Relaxed structures: Al0.25Ga0.75As0.125Sb0.875/Al0.75Ga0.25As0.375Sb0.625 on GaSb(001)

Each layer is strained to the substrate's lattice, and an alloy is one quasirandom cell.

Bulk Al0.75Ga0.25As0.375Sb0.625, strained in its (001) plane (12 Al, 6 As, 4 Ga and 10 Sb atoms), relaxed in r2SCAN+rVV10:
32
Lattice="8.6394 0 0 0 8.6394 0 0 0 11.6486" pbc="T T T"
Ga 0.115 4.317 0.786
Ga 4.196 4.317 0.84
Al 0.013 0.001 0.909
Al 4.308 0.001 0.953
As 2.126 0 2.247
As 6.519 -0.001 2.239
As 2.116 4.318 2.249
Sb 6.512 4.316 2.233
Ga 2.071 2.154 3.575
Al 2.054 6.485 3.561
Al 6.601 2.039 3.655
Al 6.598 6.596 3.659
As 0.04 2.124 5.041
Sb 4.298 2.122 5.027
As 0.042 6.512 5.04
Sb 4.291 6.515 5.022
Al 0.016 4.316 6.326
Al 0.113 0.001 6.434
Al 4.318 4.319 6.491
Al 4.188 8.638 6.603
Sb 6.507 0 7.944
Sb 6.525 4.32 7.944
As 2.113 0.008 7.95
Sb 2.125 4.315 7.959
Ga 2.135 2.057 9.395
Al 2.14 6.602 9.38
Al 6.487 2.16 9.489
Al 6.49 6.48 9.497
Sb 0.033 2.128 10.978
Sb 4.272 2.13 10.983
Sb 0.037 6.512 10.982
Sb 4.276 6.51 10.988

A superlattice of the two layers (23 Al, 14 As, 25 Ga and 34 Sb atoms), relaxed in r2SCAN:
96
Lattice="8.6394 0 0 0 8.6394 0 0 0 35.5574" pbc="T T T"
Al 0.013 0 0.624
Al 0 4.318 0.574
Ga 4.321 4.296 0.809
Ga 4.307 0.026 0.868
Sb 2.1 4.299 2.232
Sb 6.541 4.298 2.237
Sb 2.095 0.019 2.287
Sb 6.541 0.02 2.295
Ga 2.128 6.464 3.747
Ga 2.039 2.175 3.831
Ga 6.51 6.449 3.774
Ga 6.604 2.191 3.857
As 0.02 2.196 5.316
Sb 4.306 2.182 5.261
Sb 0.018 6.459 5.318
Sb 4.301 6.454 5.26
Al 0.009 0.119 6.704
Ga 4.319 0.004 6.752
Ga 0.081 4.233 6.801
Ga 4.217 4.311 6.838
Sb 2.162 0.016 8.268
Sb 6.484 0.015 8.269
As 2.148 4.29 8.261
Sb 6.474 4.302 8.269
Ga 2.176 2.252 9.729
Al 2.158 6.36 9.693
Ga 6.468 2.165 9.808
Ga 6.486 6.47 9.789
Sb 0.019 2.181 11.289
Sb 4.306 2.185 11.314
Sb 0.02 6.454 11.289
Sb 4.309 6.451 11.315
Ga 4.309 0.014 12.836
Al 0.013 8.636 12.812
Al 0 4.318 12.867
Ga 4.323 4.303 12.893
Sb 2.158 0.016 14.375
Sb 6.483 0.015 14.379
Sb 2.159 4.302 14.425
Sb 6.485 4.299 14.426
Ga 2.179 6.501 15.891
Ga 6.465 6.484 15.913
Ga 2.08 2.135 15.974
Ga 6.566 2.151 15.994
As 0.017 2.137 17.401
Sb 0.017 6.493 17.392
Sb 4.308 2.143 17.459
Sb 4.305 6.498 17.467
Ga 0.076 4.224 18.79
Al 0.013 0.1 18.868
Al 4.318 0.012 19.048
Ga 4.22 4.312 18.958
As 2.097 0.02 20.277
As 6.555 0.022 20.285
As 2.083 4.299 20.284
Sb 6.533 4.304 20.326
Ga 2.062 2.153 21.647
Al 2.024 6.489 21.596
Al 6.611 2.034 21.745
Al 6.629 6.61 21.711
As 0.044 2.123 23.139
Sb 4.295 2.121 23.105
As 0.046 6.518 23.126
Sb 4.288 6.52 23.053
Al 0.018 4.32 24.422
Al 0.114 0.001 24.532
Al 4.316 4.331 24.558
Al 4.186 8.629 24.674
As 2.118 0.003 26.044
Sb 6.518 4.325 26.037
Sb 6.501 8.636 26.042
Sb 2.132 4.32 26.051
Ga 2.138 2.054 27.497
Al 2.142 6.605 27.484
Al 6.486 2.162 27.592
Al 6.49 6.48 27.605
Sb 0.036 2.126 29.097
Sb 4.271 2.129 29.096
Sb 0.041 6.516 29.099
Sb 4.273 6.514 29.1
Ga 0.123 4.321 30.562
Ga 4.183 4.319 30.603
Al 4.306 0.001 30.724
Al 0.014 8.638 30.695
As 2.124 4.322 32.049
Sb 6.499 4.321 31.985
As 2.134 8.633 32.046
As 6.508 8.636 32.029
Ga 2.078 2.149 33.387
Al 6.591 2.062 33.42
Al 2.07 6.489 33.39
Al 6.577 6.576 33.44
As 0.014 2.139 34.817
Sb 4.319 2.14 34.846
As 0.014 6.499 34.817
Sb 4.313 6.501 34.89
